Relaxed crystal structures

BaNi2Ga5 (Immm), relaxed in r2SCAN:
{"group": "Immm", "cell": {"a": 4.072, "b": 6.973, "c": 10.238}, "sites": [["Ba", "2a", 0, 0, 0], ["Ni", "4j", 0.5, 0, 0.277], ["Ga", "2d", 0.5, 0, 0.5], ["Ga", "8l", 0, 0.1899, 0.3311]]}

Ba2NiH5 (P4/nmm), relaxed in r2SCAN:
{"group": "P4/nmm", "origin": 2, "cell": {"a": 5.613, "c": 7.8}, "sites": [["Ba", "2a", 0.75, 0.25, 0], ["Ba", "2b", 0.75, 0.25, 0.5], ["Ni", "2c", 0.25, 0.25, 0.2626], ["H", "2c", 0.25, 0.25, 0.4765], ["H", "8j", 0.4547, 0.4547, 0.2383]]}

BaNiSn3 (I4mm), relaxed in PBEsol:
{"group": "I4mm", "cell": {"a": 4.783, "c": 10.841}, "sites": [["Ba", "2a", 0, 0, 0], ["Ni", "2a", 0, 0, 0.3403], ["Sn", "2a", 0, 0, 0.5719], ["Sn", "4b", 0, 0.5, 0.2509]]}
